Relaxed structures from a DFT study of Ta substituting for Al at the Σ5 (310)[001] symmetric tilt grain boundary in CsCl-type NiAl

They can include metastable forms and reference structures, such as a clean host or a free molecule. Learned potentials proposed many of the starting structures, and made any amorphous part.

A slab (Al83Ni84Ta, net moment 1.6 μB), relaxed in r2SCAN with the first 24 atoms held:
168
Lattice="8.5913 0 0 0 9.056 0 0 0 38.56" pbc="T T F"
Al 1.433 8.987 15.665
Al 4.297 8.987 15.665
Al 7.16 8.987 15.665
Al 1.433 2.622 16.239
Al 4.297 2.622 16.239
Al 7.16 2.622 16.239
Ni 0.001 7.125 16.329
Ni 2.865 7.125 16.329
Ni 5.728 7.125 16.329
Ni 0.001 0.925 17.533
Ni 2.865 0.925 17.533
Ni 5.728 0.925 17.533
Al 1.433 5.325 17.505
Al 4.297 5.325 17.505
Al 7.16 5.325 17.505
Ni 0.001 7.131 18.692
Ni 2.865 7.131 18.692
Ni 5.728 7.131 18.692
Al 1.433 2.632 18.786
Al 4.297 2.632 18.786
Al 7.16 2.632 18.786
Al 1.433 8.985 19.389
Al 4.297 8.985 19.389
Al 7.16 8.985 19.389
Al 1.434 8.826 6.499
Al 4.298 8.826 6.499
Al 7.161 8.827 6.499
Ni 0.001 4.576 6.642
Ni 2.865 4.576 6.641
Ni 5.728 4.576 6.642
Al 1.433 2.726 7.247
Al 4.297 2.726 7.247
Al 7.161 2.726 7.247
Ni 0.002 7.137 7.398
Ni 2.866 7.137 7.398
Ni 5.729 7.137 7.398
Ni 0.002 0.879 8.124
Ni 2.866 0.879 8.124
Ni 5.729 0.879 8.125
Al 1.433 5.375 8.338
Al 4.297 5.375 8.338
Al 7.161 5.375 8.338
Ni 0.002 3.507 9.207
Ni 2.865 3.507 9.208
Ni 5.729 3.507 9.208
Al 1.434 8.08 9.166
Al 4.298 8.08 9.166
Al 7.161 8.08 9.166
Al 1.434 1.693 10.018
Al 4.298 1.693 10.018
Al 7.161 1.693 10.018
Ni 0.002 6.284 10.149
Ni 2.865 6.284 10.149
Ni 5.729 6.284 10.149
Al 1.433 4.437 10.985
Al 4.297 4.437 10.985
Al 7.161 4.437 10.985
Ni 0.002 8.958 10.995
Ni 2.865 8.958 10.995
Ni 5.729 8.958 10.995
Ni 0.002 2.599 11.844
Ni 2.865 2.599 11.844
Ni 5.729 2.599 11.844
Al 1.433 7.18 11.936
Al 4.297 7.18 11.936
Al 7.161 7.18 11.936
Al 1.433 0.805 12.777
Al 4.297 0.805 12.777
Al 7.161 0.805 12.777
Ni 0.001 5.354 12.795
Ni 2.865 5.354 12.795
Ni 5.729 5.355 12.794
Al 1.433 3.54 13.664
Al 4.297 3.54 13.663
Al 7.161 3.54 13.663
Ni 0.002 8.096 13.777
Ni 2.865 8.096 13.777
Ni 5.729 8.097 13.777
Ni 0.001 1.693 14.533
Ni 2.865 1.693 14.533
Ni 5.729 1.693 14.531
Al 1.433 6.258 14.604
Al 4.297 6.258 14.604
Al 7.16 6.258 14.604
Ni 0.001 4.486 15.505
Ni 2.865 4.486 15.505
Ni 5.729 4.486 15.504
Ni 0.002 4.506 19.503
Ni 2.865 4.505 19.503
Ni 5.729 4.505 19.498
Al 1.433 6.27 20.427
Al 4.297 6.269 20.426
Al 7.161 6.269 20.426
Ni 0.001 1.697 20.488
Ni 2.864 1.697 20.488
Ni 5.728 1.698 20.49
Al 1.433 3.56 21.347
Al 4.296 3.56 21.347
Al 7.162 3.56 21.347
Ni 0.001 8.091 21.276
Ni 2.866 8.091 21.275
Ni 5.729 8.088 21.275
Ni 0.002 5.369 22.234
Ni 2.865 5.368 22.234
Ni 5.729 5.368 22.234
Al 1.433 0.81 22.257
Al 4.299 0.813 22.254
Al 7.159 0.813 22.254
Al 1.434 7.179 23.132
Al 4.297 7.178 23.129
Al 7.162 7.178 23.129
Ni 0.006 2.639 23.155
Ni 2.862 2.638 23.155
Ni 5.73 2.644 23.152
Al 4.298 4.46 24.047
Al 7.161 4.46 24.047
Al 1.434 4.462 24.052
Ni 2.873 8.97 24.055
Ni 5.73 8.967 24.061
Ni 8.586 8.97 24.055
Al 4.304 1.744 24.945
Al 7.157 1.744 24.946
Al 1.434 1.736 24.963
Ni 2.871 6.26 24.953
Ni 5.73 6.265 24.958
Ni 8.588 6.26 24.954
Ni 0 3.562 25.852
Ni 2.869 3.561 25.852
Ni 5.73 3.562 25.857
Al 1.435 8.064 25.859
Al 4.301 8.072 25.878
Al 7.159 8.072 25.878
Ni 2.884 0.861 26.761
Ni 5.73 0.868 26.751
Ni 8.576 0.861 26.762
Al 4.303 5.346 26.795
Al 7.159 5.346 26.795
Al 1.435 5.353 26.803
Al 1.436 2.703 27.685
Al 4.302 2.681 27.68
Al 7.16 2.681 27.68
Ni 2.887 7.134 27.69
Ni 5.731 7.132 27.683
Ni 8.575 7.134 27.689
Ta 1.435 8.978 28.61
Al 4.335 8.992 28.566
Al 7.127 8.992 28.566
Ni 2.885 4.488 28.691
Ni 5.731 4.476 28.677
Ni 8.577 4.487 28.692
Ni 2.894 1.765 29.444
Ni 5.731 1.765 29.437
Ni 8.569 1.765 29.444
Al 1.435 6.266 29.597
Al 4.312 6.302 29.602
Al 7.15 6.302 29.603
Ni 2.901 8.125 30.34
Ni 5.732 8.141 30.307
Ni 8.561 8.125 30.341
Al 1.436 3.524 30.47
Al 4.314 3.559 30.48
Al 7.148 3.558 30.48
Al 4.312 0.754 31.35
Al 7.15 0.755 31.349
Al 1.436 0.781 31.371
Ni 2.89 2.517 32.083
Ni 5.731 2.518 32.08
Ni 8.573 2.517 32.083

A slab (Al83Ni84Ta, net moment 1.6 μB), relaxed in r2SCAN with the first 24 atoms held:
168
Lattice="8.5913 0 0 0 9.056 0 0 0 38.56" pbc="T T F"
Al 1.433 8.987 15.665
Al 4.297 8.987 15.665
Al 7.16 8.987 15.665
Al 1.433 2.622 16.239
Al 4.297 2.622 16.239
Al 7.16 2.622 16.239
Ni 0.001 7.125 16.329
Ni 2.865 7.125 16.329
Ni 5.728 7.125 16.329
Ni 0.001 0.925 17.533
Ni 2.865 0.925 17.533
Ni 5.728 0.925 17.533
Al 1.433 5.325 17.505
Al 4.297 5.325 17.505
Al 7.16 5.325 17.505
Ni 0.001 7.131 18.692
Ni 2.865 7.131 18.692
Ni 5.728 7.131 18.692
Al 1.433 2.632 18.786
Al 4.297 2.632 18.786
Al 7.16 2.632 18.786
Al 1.433 8.985 19.389
Al 4.297 8.985 19.389
Al 7.16 8.985 19.389
Al 1.435 8.847 6.489
Al 4.289 8.843 6.504
Al 7.171 8.843 6.503
Ni 2.956 4.611 6.57
Ni 5.73 4.585 6.637
Ni 8.503 4.612 6.57
Ta 1.434 2.772 7.133
Al 4.327 2.714 7.222
Al 7.133 2.713 7.223
Ni 2.882 7.14 7.403
Ni 5.73 7.145 7.387
Ni 8.577 7.141 7.403
Ni 2.874 0.892 8.146
Ni 8.585 0.892 8.146
Ni 5.729 0.853 8.153
Al 1.434 5.39 8.283
Al 4.314 5.372 8.355
Al 7.146 5.372 8.355
Ni 0.058 3.491 9.163
Ni 2.811 3.492 9.163
Ni 5.729 3.492 9.201
Al 1.434 8.083 9.161
Al 4.297 8.071 9.174
Al 7.163 8.071 9.174
Al 1.434 1.68 10.034
Al 4.289 1.701 10.025
Al 7.17 1.701 10.025
Ni 0.011 6.276 10.142
Ni 2.857 6.275 10.142
Ni 5.729 6.29 10.165
Al 1.434 4.43 10.979
Al 4.299 4.431 10.98
Al 7.16 4.431 10.98
Ni 0 8.955 11.007
Ni 2.867 8.954 11.008
Ni 5.73 8.961 10.994
Ni 5.73 2.595 11.837
Ni 0.003 2.602 11.855
Ni 2.865 2.602 11.855
Al 1.434 7.179 11.936
Al 4.296 7.177 11.939
Al 7.162 7.176 11.939
Al 1.433 0.807 12.783
Al 4.298 0.805 12.781
Al 7.161 0.805 12.781
Ni 0.003 5.348 12.785
Ni 2.864 5.347 12.785
Ni 5.729 5.354 12.797
Al 1.434 3.539 13.668
Al 4.3 3.54 13.664
Al 7.159 3.54 13.664
Ni 0.001 8.096 13.775
Ni 2.866 8.096 13.774
Ni 5.729 8.094 13.781
Ni 0 1.694 14.538
Ni 2.866 1.694 14.538
Ni 5.729 1.691 14.533
Al 1.433 6.257 14.602
Al 4.296 6.257 14.603
Al 7.162 6.256 14.603
Ni 0.003 4.486 15.507
Ni 2.864 4.487 15.508
Ni 5.729 4.486 15.502
Ni 0.001 4.506 19.497
Ni 2.865 4.506 19.497
Ni 5.729 4.507 19.503
Al 1.433 6.27 20.427
Al 4.297 6.27 20.428
Al 7.161 6.271 20.427
Ni 0.001 1.699 20.488
Ni 2.865 1.699 20.489
Ni 5.729 1.699 20.488
Al 1.433 3.563 21.345
Al 4.297 3.563 21.346
Al 7.162 3.563 21.346
Ni 0.001 8.091 21.274
Ni 2.865 8.091 21.274
Ni 5.729 8.09 21.275
Ni 0.003 5.371 22.235
Ni 2.865 5.371 22.235
Ni 5.729 5.371 22.235
Al 1.433 0.814 22.254
Al 4.297 0.814 22.254
Al 7.161 0.814 22.254
Ni 0.003 2.645 23.15
Ni 2.866 2.645 23.15
Ni 5.73 2.644 23.148
Al 1.434 7.181 23.13
Al 4.298 7.18 23.131
Al 7.162 7.18 23.131
Al 1.434 4.463 24.049
Al 4.298 4.463 24.048
Al 7.162 4.463 24.048
Ni 0.003 8.975 24.059
Ni 2.866 8.975 24.059
Ni 5.73 8.975 24.059
Al 1.435 1.743 24.946
Al 4.299 1.743 24.945
Al 7.162 1.743 24.945
Ni 0.003 6.265 24.962
Ni 2.866 6.265 24.962
Ni 5.73 6.265 24.961
Ni 0.003 3.556 25.85
Ni 2.867 3.556 25.85
Ni 5.731 3.556 25.851
Al 1.435 8.072 25.861
Al 4.299 8.072 25.861
Al 7.163 8.072 25.861
Ni 0.003 0.859 26.746
Ni 2.867 0.859 26.746
Ni 5.731 0.859 26.746
Al 1.435 5.347 26.796
Al 4.299 5.348 26.796
Al 7.163 5.348 26.796
Al 1.436 2.677 27.666
Al 4.299 2.677 27.666
Al 7.163 2.677 27.666
Ni 0.004 7.143 27.661
Ni 2.868 7.143 27.661
Ni 5.731 7.143 27.661
Al 1.436 8.982 28.52
Al 4.299 8.982 28.52
Al 7.163 8.982 28.52
Ni 0.004 4.467 28.676
Ni 2.868 4.467 28.676
Ni 5.731 4.467 28.676
Ni 0.004 1.724 29.398
Ni 2.867 1.724 29.398
Ni 5.731 1.724 29.398
Al 1.436 6.288 29.569
Al 4.3 6.288 29.569
Al 7.163 6.288 29.569
Ni 0.004 8.128 30.23
Ni 2.867 8.128 30.23
Ni 5.731 8.129 30.23
Al 1.436 3.506 30.442
Al 4.3 3.506 30.442
Al 7.163 3.506 30.442
Al 1.436 0.706 31.291
Al 4.3 0.707 31.291
Al 7.164 0.707 31.291
Ni 0.004 2.457 32.029
Ni 2.868 2.457 32.029
Ni 5.732 2.457 32.029
